Relaxed structures from a DFT study of an ordered monolayer of the amine C18H39N (R-NH2 → RNH2*, R = octadecyl) on bare Mo(110)

They can include metastable forms, forms that only their symmetry keeps from distorting, and reference structures, such as a clean host or a free molecule. Many lattices were held, and may come from another functional. Learned potentials proposed many of the starting structures, and made any amorphous part.

A slab (18 C, 39 H, 12 Mo and 1 N atoms), relaxed in rev-vdW-DF2 with the first 6 atoms held:
70
Lattice="0.9076 5.1342 0 -3.6304 2.5671 0 0 0 48" pbc="T T F"
Mo -1.815 1.284 1
Mo -2.723 3.851 1
Mo 0 3.851 1
Mo 0 0 3.223
Mo -0.908 2.567 3.223
Mo -1.815 5.134 3.223
Mo -2.724 3.844 5.441
Mo 0.004 3.852 5.44
Mo -0.908 6.415 5.461
Mo -0.911 2.574 7.566
Mo -1.83 5.13 7.563
Mo -3.606 2.552 7.728
N 0.72 5.222 10.054
H -0.201 5.679 10.136
H 0.596 4.237 10.326
H -2.667 4.344 10.417
H -1.844 2.821 10.73
C -2.809 3.345 10.878
C -3.143 3.487 12.362
H -0.497 1.419 12.473
H -1.948 5.276 12.562
H -3.249 2.491 12.837
H -1.09 3.792 12.987
C -2.069 4.304 13.084
C -2.363 4.563 14.561
H 0.289 2.506 14.656
H -1.162 6.358 14.694
H -2.475 3.598 15.093
H -0.308 4.885 15.163
C -1.284 5.403 15.245
C -1.576 5.704 16.715
H -1.276 2.362 16.824
H -2.552 6.224 16.796
H -0.427 0.892 17.306
H -1.698 4.753 17.269
C -1.4 1.415 17.385
C -1.689 1.73 18.852
H -2.661 2.255 18.931
H -0.476 3.52 18.955
H -3.26 4.615 19.437
H -0.907 5.918 19.413
C -0.602 2.573 19.517
C -0.887 2.89 20.984
H -1.859 3.414 21.064
H 0.326 4.68 21.087
H -1.011 1.944 21.545
C 0.199 3.734 21.649
H -2.459 5.776 21.571
C -0.087 4.051 23.116
H -3.414 3.276 23.222
H -1.06 4.576 23.196
H -0.213 3.105 23.678
H -1.657 6.938 23.699
C -2.63 7.462 23.781
C 0.716 5.207 25.252
H -0.257 5.731 25.336
H -2.615 4.433 25.356
H -1.757 2.961 25.816
H 0.592 4.258 25.81
C -2.731 3.482 25.913
C -2.992 3.791 27.388
H -1.809 5.599 27.448
H -0.341 1.732 27.492
H -0.926 4.146 27.914
H -3.083 2.844 27.956
C -1.901 4.657 28.021
C -2.158 4.972 29.495
H -3.107 5.52 29.626
H -1.352 5.59 29.924
H -2.225 4.047 30.093

A slab (18 C, 39 H, 12 Mo and 1 N atoms), relaxed in rev-vdW-DF2 with the first 6 atoms held:
70
Lattice="0.9076 5.1342 0 -3.6304 2.5671 0 0 0 48" pbc="T T F"
Mo -1.815 1.284 1
Mo -2.723 3.851 1
Mo 0 3.851 1
Mo 0 0 3.223
Mo -0.908 2.567 3.223
Mo -1.815 5.134 3.223
Mo -1.812 1.288 5.439
Mo -0.002 3.848 5.44
Mo -2.72 3.852 5.46
Mo 0.898 5.134 7.566
Mo -1.822 5.155 7.562
Mo -0.887 2.546 7.728
N -1.034 2.781 10.042
H -1.817 3.448 10.111
H -0.17 3.306 10.234
H -1.172 6.197 10.58
H -0.34 0.984 10.851
C -1.22 1.644 10.965
C -1.437 2.037 12.426
H -2.393 2.591 12.516
H -0.196 3.819 12.497
H -2.981 4.897 12.941
H -0.667 6.242 13.013
C -0.314 2.867 13.051
C -0.57 3.176 14.528
H -1.542 3.698 14.626
H 0.643 4.967 14.632
H -0.687 2.225 15.086
H -2.135 6.06 15.101
C 0.522 4.016 15.189
C 0.241 4.324 16.66
H -0.731 4.848 16.747
H -3.084 3.547 16.771
H -2.235 2.072 17.241
H 0.118 3.373 17.217
C -3.207 2.596 17.327
C -3.49 2.903 18.798
H -0.831 0.863 18.883
H -2.269 4.687 18.91
H -1.429 3.209 19.385
H -2.711 7.087 19.353
C -2.399 3.738 19.467
C -2.685 4.049 20.937
H -0.026 2.01 21.018
H -1.467 5.836 21.049
H -2.815 3.101 21.494
H -0.624 4.359 21.524
C -1.595 4.886 21.606
C -1.882 5.196 23.075
H -1.573 1.85 23.19
H -2.853 5.722 23.158
H -2.009 4.247 23.632
H 0.179 5.507 23.661
C -0.792 6.033 23.745
C -1.077 6.339 25.216
H -0.78 2.998 25.329
H -2.049 6.862 25.301
H 0.079 1.526 25.787
H -1.2 5.388 25.77
C -0.895 2.045 25.883
C -1.162 2.35 27.358
H 0.012 4.163 27.426
H -2.145 2.852 27.46
H -1.25 1.4 27.923
H -2.731 5.28 27.89
C -0.078 3.219 27.996
C -0.34 3.529 29.469
H -1.295 4.066 29.599
H 0.457 4.156 29.899
H -0.398 2.603 30.065

A slab (18 C, 39 H, 12 Mo and 1 N atoms), relaxed in rev-vdW-DF2 with the first 6 atoms held:
70
Lattice="0.9076 5.1342 0 -3.6304 2.5671 0 0 0 48" pbc="T T F"
Mo -1.815 1.284 1
Mo -2.723 3.851 1
Mo 0 3.851 1
Mo 0 0 3.223
Mo -0.908 2.567 3.223
Mo -1.815 5.134 3.223
Mo -2.726 3.844 5.439
Mo 0 3.851 5.441
Mo -0.909 6.416 5.46
Mo -0.921 2.577 7.571
Mo -1.828 5.124 7.556
Mo -3.617 2.558 7.723
N 0.722 5.103 10.046
H -0.213 4.67 10.111
H -0.717 1.964 10.344
H -2.225 6.963 10.345
H -2.684 4.134 10.77
C -0.093 1.197 10.853
C -0.52 1.049 12.312
H -0.652 5.795 12.354
H -1.053 3.135 12.518
H -3.522 2.86 12.822
H -3.03 5.328 13.016
C -0.441 2.383 13.056
C -0.896 2.311 14.514
H -1.934 1.924 14.556
H -1.444 4.397 14.675
H -0.278 1.571 15.058
C -0.829 3.66 15.228
H 0.21 4.046 15.183
H -2.326 3.223 16.73
C -1.287 3.61 16.685
H -1.839 5.699 16.832
H -0.671 2.877 17.241
H -0.185 5.351 17.347
C -1.223 4.965 17.389
C -1.686 4.915 18.845
H -2.724 4.526 18.887
H -2.241 7.004 18.995
H -1.07 4.182 19.402
H -1.496 1.522 19.514
C -1.626 6.269 19.552
H 0.499 3.261 21.046
C -2.093 6.217 21.007
H 0.076 0.604 21.158
H -1.479 5.482 21.565
C -2.94 2.436 21.716
H -1.902 2.822 21.679
H 0.091 4.562 23.208
C -2.501 7.516 23.17
H -0.329 1.904 23.325
H -1.888 6.78 23.727
H -2.308 4.12 23.844
C -3.346 3.734 23.881
C -0.182 1.111 25.336
H -0.314 5.863 25.374
H -0.721 3.202 25.496
H -3.201 2.938 25.888
C -0.11 2.461 26.049
H -2.7 5.406 26.008
H -1.615 2.042 27.55
C -0.57 2.409 27.506
H -1.083 4.503 27.662
H 0.033 1.663 28.057
C -0.48 3.76 28.216
H 0.565 4.124 28.169
H -1.979 3.352 29.749
C -0.936 3.704 29.673
H -0.881 4.694 30.154
H -0.31 3.011 30.258

A slab (36 C, 78 H, 28 Mo and 2 N atoms), relaxed in rev-vdW-DF2 with the first 14 atoms held:
144
Lattice="4.538 10.2683 0 -3.6304 2.5671 0 0 0 48" pbc="T T F"
Mo -1.815 1.284 1
Mo -2.723 3.851 1
Mo 0 3.851 1
Mo -0.908 6.418 1
Mo 1.815 6.418 1
Mo 0.908 8.985 1
Mo 3.63 8.985 1
Mo 0 0 3.223
Mo -0.908 2.567 3.223
Mo -1.815 5.134 3.223
Mo 0.908 5.134 3.223
Mo 0 7.701 3.223
Mo 2.723 7.701 3.223
Mo 1.815 10.268 3.223
Mo 3.631 8.985 5.447
Mo -1.813 1.293 5.47
Mo -2.723 3.848 5.455
Mo 0.002 3.855 5.452
Mo -0.91 6.411 5.468
Mo 1.815 6.421 5.452
Mo 0.909 8.986 5.451
Mo -0.892 2.591 7.574
Mo -1.816 5.128 7.585
Mo 0.038 7.721 7.559
Mo 2.73 7.704 7.611
Mo 1.789 10.263 7.569
Mo 4.528 10.248 7.743
Mo 0.917 5.149 7.758
H 2.042 5.914 9.991
N -0.096 0.095 10.052
N 1.238 5.272 10.059
H -2.881 3.239 10.166
H -0.896 0.702 10.264
H -1.756 5.844 10.303
H 1.15 10.868 10.327
H 0.456 5.823 10.431
H 2.361 8.724 10.771
C 1.545 4.122 10.944
C 0.835 11.736 10.939
H -0.475 3.418 11.068
H -1.246 6.95 11.623
C 3.113 8.874 11.574
H 1.587 11.884 11.738
C 0.34 3.701 11.767
H -0.185 9.323 11.862
H -2.648 4.231 12.13
H 2.783 9.748 12.169
H -0.027 4.566 12.353
C 3.184 7.641 12.477
H 1.064 7.185 12.572
C 0.651 2.543 12.715
H -1.416 1.973 12.934
H 0.392 10.332 13.193
C 1.905 7.366 13.271
H -2.123 5.382 13.362
C -0.541 2.159 13.587
H 2.313 5.274 13.661
H -0.037 0.069 13.823
H 1.63 8.271 13.845
H -0.822 3.021 14.222
C 2.045 6.183 14.232
H -0.065 5.717 14.403
C -0.312 0.93 14.462
H 2.136 10.679 14.633
H -0.729 8.938 14.91
H -3.072 3.669 15.126
C 0.798 5.901 15.073
C 3.005 10.837 15.304
H 1.239 3.812 15.423
H 3.452 8.732 15.536
H 0.536 6.802 15.66
H -1.805 1.43 15.945
C 0.969 4.708 16.014
H -1.138 4.245 16.197
C 3.198 9.599 16.176
H 1.1 9.107 16.359
H 1.833 4.892 16.683
H 4.072 9.75 16.84
C -0.265 4.4 16.862
C 1.972 9.266 17.025
H 0.163 2.297 17.131
H 2.416 7.164 17.29
H -0.517 5.28 17.483
H 1.713 10.139 17.653
C -0.089 3.173 17.758
H -2.192 2.698 17.948
C 2.159 8.04 17.916
H 0.06 7.554 18.102
H 0.785 3.327 18.421
C -1.315 2.849 18.61
H 3.032 8.2 18.579
C 0.932 7.717 18.766
H -0.873 0.744 18.859
H 1.378 5.618 19.047
H -1.566 3.721 19.243
H 0.674 8.596 19.387
C -1.131 1.615 19.493
C 1.117 6.497 19.666
H 1.309 11.388 19.679
H -0.983 6.012 19.848
H -0.258 1.77 20.157
H 1.987 6.662 20.332
C 2.182 11.548 20.343
C -0.112 6.176 20.514
H 2.638 9.448 20.604
H 0.333 4.076 20.799
H -2.616 2.152 20.972
H -0.372 7.056 21.133
C 2.374 10.321 21.232
C 0.07 4.957 21.416
H 0.281 9.802 21.417
H -2.025 4.45 21.596
H 3.244 10.486 21.897
H 0.94 5.124 22.083
C 1.149 9.983 22.082
C -1.16 4.636 22.264
H 1.631 7.893 22.375
H -0.676 2.551 22.586
H 0.876 10.861 22.697
H -1.433 5.523 22.866
C 1.353 8.77 22.989
C -0.965 3.434 23.188
H -0.735 8.232 23.181
H -3.059 2.915 23.353
H 2.218 8.958 23.655
C 0.133 8.426 23.843
H -0.11 3.631 23.863
C -2.197 3.095 24.026
H 0.634 6.345 24.141
H 2.822 11.277 24.304
H -0.147 9.304 24.455
H -2.474 3.97 24.643
C 0.353 7.22 24.756
C -1.999 1.876 24.927
H -1.743 6.651 24.982
H 0.435 11.599 25.113
H 1.221 7.419 25.412
H -1.139 2.058 25.598
C -0.865 6.874 25.612
C 1.306 11.797 25.76
H -0.676 5.993 26.246
H -1.14 7.713 26.273
H 1.474 10.9 26.377
H 1.032 12.623 26.436

A slab (36 C, 78 H, 28 Mo and 2 N atoms), relaxed in rev-vdW-DF2 with the first 14 atoms held:
144
Lattice="-9.076 2.5671 0 -0.9076 -5.1342 0 0 0 48" pbc="T T F"
Mo -2.723 -3.851 1
Mo -9.076 -1.284 1
Mo -6.353 -1.284 1
Mo -3.63 -1.284 1
Mo -0.908 -1.284 1
Mo -7.261 1.283 1
Mo -4.538 1.284 1
Mo -7.261 -2.567 3.223
Mo -4.538 -2.567 3.223
Mo -1.815 -2.567 3.223
Mo -8.168 0 3.223
Mo -5.446 0 3.223
Mo -2.723 0 3.223
Mo 0 0 3.223
Mo -9.076 -1.288 5.446
Mo -6.35 -1.281 5.449
Mo -0.908 -1.279 5.447
Mo -2.708 -3.852 5.459
Mo -3.644 -1.282 5.456
Mo -7.26 1.281 5.468
Mo -4.534 1.281 5.45
Mo -4.531 -2.553 7.597
Mo -1.837 -2.579 7.576
Mo -7.253 -2.543 7.561
Mo -8.171 -0.013 7.568
Mo -2.725 0.002 7.588
Mo -5.401 -0.004 7.721
Mo -0.009 -0.019 7.714
N -5.593 0.232 10.026
H -8.569 0.427 10.048
H -6.03 1.166 9.987
N -9.078 2.463 10.046
H -9.115 -2.154 10.227
H -1.697 -4.649 10.347
H -6.334 -0.442 10.261
H -3.62 0.675 10.594
H -3.774 -1.782 10.702
C -9.075 1.151 10.729
H -1.044 -1.766 10.792
C -4.52 0.214 11.046
C -4.221 -1.197 11.531
H -5.173 -1.703 11.792
H -7.729 -0.923 11.812
H -4.818 0.841 11.912
H -7.369 1.598 11.966
C -8.367 1.128 12.08
H -2.351 -0.69 12.509
H -2.499 -3.19 12.554
C -8.187 -0.299 12.608
C -3.309 -1.19 12.757
H -9.176 -0.752 12.809
H -8.912 1.744 12.821
C -3.032 -2.584 13.316
H -3.994 -3.104 13.491
H -6.587 -2.393 13.54
H -3.771 -0.571 13.552
H -6.341 0.11 13.657
C -7.314 -0.379 13.861
H -1.43 -4.565 14.416
C -7.066 -1.806 14.35
H -1.269 -2.038 14.455
C -2.229 -2.566 14.617
H -8.034 -2.304 14.552
H -7.782 0.211 14.674
C -1.957 -3.96 15.18
H -4.514 1.262 15.299
H -2.92 -4.478 15.358
H -2.776 -1.966 15.372
H -5.226 -1.363 15.404
C -6.191 -1.87 15.603
C -5.926 -3.292 16.098
H -8.501 1.754 16.218
H -9.254 -0.86 16.293
H -5.984 1.33 16.278
H -6.675 -1.288 16.412
C -1.135 -3.956 16.468
C -9.02 2.342 17.002
H -3.396 -0.21 17.09
H -1.666 -3.367 17.242
H -4.116 -2.829 17.195
H -0.902 -0.75 17.184
C -5.082 -3.342 17.372
C -3.911 0.374 17.88
H -7.368 0.341 18.005
H -8.133 -2.278 18.098
H -4.877 -0.14 18.052
H -5.589 -2.76 18.167
C -9.089 -2.808 18.279
C -7.893 0.917 18.794
H -2.286 -1.661 18.882
H -3.025 -4.28 18.994
H -8.849 0.386 18.967
H -9.609 -2.228 19.067
C -3.079 0.333 19.162
C -2.808 -1.083 19.671
H -3.77 -1.604 19.84
H -6.237 -1.091 19.799
H -6.103 1.426 19.903
H -3.6 0.911 19.952
C -7.059 0.892 20.074
C -6.77 -0.519 20.585
H -1.172 -3.108 20.673
H -7.726 -1.053 20.749
H -1.018 -0.593 20.789
H -7.585 1.465 20.863
C -1.978 -1.12 20.955
C -1.7 -2.535 21.461
H -2.66 -3.063 21.625
H -5.119 -2.524 21.611
H -2.503 -0.546 21.744
H -4.992 -0.006 21.709
C -5.947 -0.542 21.872
C -5.659 -1.951 22.39
H -9.125 -1.984 22.467
H -6.614 -2.486 22.55
H -8.992 0.524 22.587
C -0.875 -2.572 22.748
H -6.482 0.031 22.656
C -9.672 -1.421 23.251
H -1.555 -4.524 23.389
H -4.023 -3.951 23.43
H -1.405 -2.001 23.536
H -3.888 -1.43 23.519
C -4.843 -1.965 23.683
C -4.552 -3.369 24.211
H -7.096 1.713 24.226
H -7.923 -0.916 24.426
H -4.599 1.231 24.389
H -5.381 -1.386 24.46
C -8.873 -1.471 24.553
C -8.568 -2.895 25.02
H -8.608 1.682 25.136
H -2.768 -2.846 25.312
H -9.431 -0.938 25.348
H -1.99 -0.25 25.257
C -3.72 -3.377 25.494
C -2.527 0.349 26.013
H -6.827 -2.4 26.241
C -7.781 -2.947 26.329
H -4.247 -2.796 26.273
H -3.462 -0.184 26.252
H -6.639 1.151 26.623
H -1.909 0.367 26.925
H -8.352 -2.487 27.152

A slab (36 C, 78 H, 28 Mo and 2 N atoms), relaxed in rev-vdW-DF2 with the first 14 atoms held:
144
Lattice="0 7.7012 0 -6.3532 2.5671 0 0 0 48" pbc="T T F"
Mo -1.815 1.284 1
Mo -5.446 3.851 1
Mo -2.723 3.851 1
Mo 0 3.851 1
Mo -3.63 6.418 1
Mo -0.908 6.418 1
Mo -4.538 8.985 1
Mo 0 0 3.223
Mo -3.63 2.567 3.223
Mo -0.908 2.567 3.223
Mo -4.538 5.134 3.223
Mo -1.815 5.134 3.223
Mo -5.446 7.701 3.223
Mo -2.723 7.701 3.223
Mo -1.805 1.288 5.444
Mo -6.351 6.424 5.443
Mo -3.645 6.432 5.449
Mo -2.705 3.835 5.45
Mo -5.466 3.862 5.453
Mo -0.892 6.397 5.457
Mo -4.542 8.983 5.455
Mo -2.699 7.681 7.54
Mo -3.636 2.58 7.554
Mo -4.563 5.136 7.551
Mo -1.794 5.132 7.573
Mo -6.345 10.256 7.588
Mo -0.913 2.539 7.749
Mo -5.465 7.732 7.755
H -4.063 6.894 9.94
H -3.218 3.222 9.985
N -4.744 7.669 10.026
H -4.192 8.539 9.973
H -1.554 1.422 10.129
N -1.29 2.415 10.058
H -0.377 2.524 10.516
H -1.974 4.343 10.495
C -2.32 3.301 10.638
H -0.747 6.327 10.812
H -6.068 6.69 11.337
C -5.447 7.601 11.322
H -5.707 9.737 11.497
C -6.318 8.817 11.593
H -4.623 4.096 11.742
C -2.754 3.065 12.083
H -4.711 7.49 12.144
H -3.188 2.051 12.19
H -3.333 5.129 12.357
C -3.791 4.126 12.475
H -2.344 7.345 12.614
H -1.889 3.106 12.773
C -0.571 6.165 12.992
H -1.118 5.209 13.097
H -0.975 0.577 13.232
C -1.509 7.315 13.344
H -6.148 5.138 13.509
H -6.111 8.689 13.745
C -4.354 3.991 13.89
H -4.865 3.015 13.997
H -4.805 6.093 14.141
C -5.323 5.12 14.248
H -3.86 8.352 14.442
H -3.523 3.978 14.622
C -2.063 7.192 14.764
H -2.579 6.218 14.872
H -2.497 1.59 15.055
C -3.014 8.318 15.159
H -1.324 3.638 15.268
H -1.218 7.159 15.481
C -5.91 5.015 15.656
H -0.095 1.486 15.763
H -6.314 7.129 15.902
C -0.499 3.6 16.008
H -5.36 9.333 16.244
H -5.086 4.98 16.396
C -3.561 8.179 16.579
H -4.075 7.204 16.683
H -4.002 2.578 16.858
H -2.86 4.678 17.047
C -4.518 9.306 16.965
H -2.718 8.15 17.297
C -1.083 3.496 17.417
H -1.618 2.532 17.523
H -1.497 5.607 17.674
C -2.028 4.641 17.779
H -0.514 7.772 18.031
H -0.256 3.459 18.153
C -5.074 9.18 18.382
H -5.592 8.208 18.493
H -5.508 3.583 18.643
C -6.028 2.612 18.756
H -4.39 5.693 18.842
H -4.235 9.155 19.106
C -2.601 4.525 19.192
H -3.127 3.556 19.297
H -3.028 6.631 19.459
C -3.551 5.662 19.567
H -2.032 1.087 19.826
H -1.767 4.491 19.921
C -0.234 7.632 20.172
H -0.754 6.661 20.287
H -0.669 2.036 20.423
C -1.188 1.066 20.544
H -5.905 6.702 20.647
H -5.749 2.473 20.896
C -4.11 5.541 20.985
H -4.632 4.571 21.095
H -4.539 7.647 21.241
C -5.059 6.677 21.363
H -3.536 2.105 21.647
H -3.27 5.511 21.707
C -1.732 0.953 21.967
H -2.247 7.683 22.089
H -2.165 3.058 22.22
C -2.681 2.087 22.352
H -1.054 5.156 22.456
H -0.883 0.931 22.679
C -5.605 6.573 22.788
H -6.127 5.605 22.915
H -6.028 8.683 22.994
C -0.194 5.151 23.155
H -5.014 3.134 23.478
H -4.758 6.552 23.502
C -3.205 1.984 23.785
H -3.725 8.717 23.92
H -3.632 4.093 24.013
C -4.146 3.125 24.169
H -2.522 6.221 24.263
H -2.349 1.966 24.488
C -0.71 5.093 24.593
H -1.132 7.208 24.711
H -1.234 4.133 24.764
C -1.644 6.254 24.936
H -0.125 1.626 25.316
H -6.203 7.662 25.291
C -4.648 3.044 25.611
H -5.155 9.775 25.765
H -5.098 5.164 25.869
C -5.595 4.186 25.976
H -3.779 3.043 26.296
C -2.106 6.254 26.391
H -2.631 5.318 26.643
H -2.793 7.091 26.598
H -5.954 4.103 27.014
H -1.249 6.347 27.078

A slab (18 C, 39 H, 16 Mo and 1 N atoms), relaxed in rev-vdW-DF2 with the first 8 atoms held:
74
Lattice="-5.4456 0 0 -0.9076 -5.1342 0 0 0 48" pbc="T T F"
Mo -5.446 -3.851 1
Mo -2.723 -3.851 1
Mo -3.63 -1.284 1
Mo -0.908 -1.284 1
Mo -4.538 -2.567 3.223
Mo -1.815 -2.567 3.223
Mo -2.723 0 3.223
Mo 0 0 3.223
Mo -5.449 -3.846 5.446
Mo -2.743 -3.844 5.461
Mo -3.627 -1.288 5.456
Mo -0.887 -1.287 5.462
Mo -3.62 -5.123 7.58
Mo -0.907 -5.129 7.597
Mo -1.782 -2.562 7.573
Mo -4.551 -2.552 7.74
N -4.232 -2.507 10.039
H -3.531 -1.748 10.036
H -3.723 -3.373 10.262
H -1.172 -3.833 10.469
H -0.494 -1.45 10.645
C -5.282 -2.242 11.052
C -0.649 -3.484 11.384
H -5.411 -4.306 11.68
H -3.033 -4.812 12.028
H -4.816 -1.854 11.981
H -2.321 -2.387 12.215
C -1.645 -3.215 12.512
C -2.475 -4.435 12.91
H -0.89 -0.124 13.207
H -1.101 -2.847 13.405
H -3.907 -0.633 13.631
H -4.14 -3.332 13.752
C -3.449 -4.144 14.053
C -3.349 -0.227 14.499
H -2.658 -1.032 14.816
H -2.882 -3.747 14.919
H -5.707 -1.536 15.203
H -5.924 -4.248 15.317
C -5.238 -5.057 15.632
C -5.147 -1.138 16.073
H -4.461 -1.949 16.386
H -4.679 -4.656 16.501
H -2.082 -2.421 16.773
H -1.357 -0.013 16.899
C -0.679 -0.832 17.208
C -1.508 -2.04 17.642
H -0.831 -2.864 17.939
H -0.115 -0.444 18.079
H -3.901 -3.299 18.348
H -3.139 -0.902 18.498
C -2.47 -1.735 18.79
C -3.315 -2.936 19.216
H -2.647 -3.773 19.5
H -1.892 -1.366 19.661
H -5.73 -4.156 19.933
H -4.92 -1.78 20.096
C -4.263 -2.627 20.375
C -5.126 -3.817 20.798
H -4.472 -4.671 21.06
H -3.673 -2.277 21.245
H -2.113 -4.991 21.522
H -1.244 -2.634 21.711
C -6.053 -3.502 21.972
C -1.498 -4.673 22.387
H -5.405 -0.41 22.646
H -5.446 -3.181 22.841
H -3.034 -0.709 23.121
H -3.041 -3.471 23.308
C -2.418 -4.346 23.566
C -2.405 -0.384 23.968
H -1.805 -1.252 24.285
H -1.801 -4.037 24.43
H -3.077 -0.119 24.799

A slab (18 C, 39 H, 16 Mo and 1 N atoms), relaxed in rev-vdW-DF2 with the first 8 atoms held:
74
Lattice="5.4456 0 0 -1.8152 5.1342 0 0 0 48" pbc="T T F"
Mo 0.908 1.284 1
Mo 3.63 1.284 1
Mo 0 3.851 1
Mo 2.723 3.851 1
Mo 0 0 3.223
Mo 2.723 0 3.223
Mo -0.908 2.567 3.223
Mo 1.815 2.567 3.223
Mo 3.626 1.277 5.446
Mo 0.889 1.298 5.468
Mo 2.745 3.834 5.47
Mo 0.006 3.856 5.452
Mo -0.005 0.03 7.562
Mo 2.729 0.011 7.606
Mo 1.807 2.576 7.572
Mo -0.882 2.553 7.764
N -1.01 2.879 10.051
H -0.604 3.826 10.061
H 3.431 2.988 10.244
H 4.203 0.15 10.49
H 0.635 1.757 10.705
C -0.367 2.033 11.084
C 4.277 0.78 11.401
H 3.237 1.06 11.665
H -0.232 2.621 12.013
H 2.252 3.192 12.116
H -1.316 4.856 12.291
C 4.907 0.008 12.561
C 2.311 3.895 12.97
H 1.263 4.18 13.194
H 5 0.676 13.439
H 2.129 1.214 13.746
H 3.968 2.922 13.967
C 2.912 3.184 14.182
C 2.158 1.922 14.596
H 1.102 2.179 14.812
H 2.946 3.888 15.036
H 0.21 4.378 15.378
H 3.83 0.988 15.604
C 2.768 1.23 15.815
C 0.22 5.089 16.227
H 0.972 0.193 16.432
H 2.785 1.937 16.667
H 0.11 2.415 17.019
H 1.896 4.18 17.251
C 0.83 4.41 17.453
C 0.108 3.128 17.866
H -0.959 3.357 18.064
H 0.833 5.12 18.302
H 0.013 0.457 18.666
H 1.786 2.236 18.9
C 0.718 2.459 19.096
C 0.002 1.173 19.51
H 4.379 1.395 19.704
H 0.711 3.172 19.943
H 3.551 3.639 20.326
H 1.684 0.296 20.553
C 0.614 0.513 20.745
C 3.536 4.36 21.166
H 2.466 4.577 21.358
H 0.601 1.231 21.588
H 3.464 1.697 22.007
H -0.225 3.497 22.213
C -1.295 3.712 22.406
C 3.448 2.426 22.84
H 2.378 2.64 23.034
H -1.309 4.436 23.243
H 1.542 4.894 23.706
H -0.311 1.574 23.888
C 4.067 1.788 24.085
C 3.354 0.507 24.516
H 2.3 0.71 24.772
H 4.052 2.521 24.913
H 3.83 0.05 25.398

A slab (18 C, 39 H, 16 Mo and 1 N atoms), relaxed in rev-vdW-DF2 with the first 8 atoms held:
74
Lattice="3.6304 5.1342 0 -3.6304 2.5671 0 0 0 48" pbc="T T F"
Mo -1.815 1.284 1
Mo 0.908 1.284 1
Mo 0 3.851 1
Mo 2.723 3.851 1
Mo 0 0 3.223
Mo -0.908 2.567 3.223
Mo 1.815 2.567 3.223
Mo 0.908 5.134 3.223
Mo 2.722 3.851 5.448
Mo 0.906 1.283 5.454
Mo -0.003 3.85 5.463
Mo 1.815 6.416 5.452
Mo -0.914 2.536 7.558
Mo 0.918 5.139 7.559
Mo 0.006 7.689 7.618
Mo 1.788 2.585 7.758
H -1.936 3.846 10.043
N -1.674 4.844 10.051
H -0.66 4.886 10.212
H 1.529 5.033 10.477
H 0.171 2.977 10.89
C 1.247 2.982 11.14
C 1.772 4.395 11.353
H 2.88 4.368 11.38
H -2.068 1.958 12.123
H 1.36 2.412 12.085
C 1.249 5.011 12.65
H 0.143 5.071 12.626
H -0.696 1.198 12.941
C 1.828 6.395 12.944
H 1.489 4.336 13.496
H -1.894 3.907 13.834
C -2.274 1.825 14.284
H 0.252 7.047 14.281
H -0.552 3.088 14.642
C -1.657 3.178 14.634
H 1.596 6.232 15.086
H 1.842 3.252 15.505
H 0.393 1.241 15.973
C -2.132 3.735 15.975
H -0.428 5.03 16.31
C -1.534 5.101 16.31
H -1.879 3.016 16.78
H 1.944 5.18 17.176
C 1.623 3.093 17.651
H 0.517 3.154 17.654
C 2.209 4.465 17.98
H -0.315 6.971 17.976
H -1.744 4.946 18.457
H -1.588 1.976 18.854
C 1.736 5.019 19.323
H 0.629 5.075 19.33
H -0.209 1.206 19.648
C -1.316 1.26 19.655
H 2.006 4.306 20.127
H -1.499 3.902 20.543
C -1.789 1.807 21.002
H 0.735 6.988 21.011
H -0.112 3.138 21.325
C -1.218 3.184 21.339
H -1.512 1.091 21.801
H 2.201 3.255 22.247
H 0.835 1.191 22.705
C -1.689 3.719 22.691
C -1.128 5.099 23.032
H -0.022 5.065 23.001
H -1.403 3.002 23.486
H 2.304 5.18 23.971
H 0.944 3.085 24.424
C 2.049 3.054 24.396
C 2.614 4.435 24.725
H 0.086 6.987 24.737
H -1.278 4.9 25.178
H 2.271 4.793 25.708
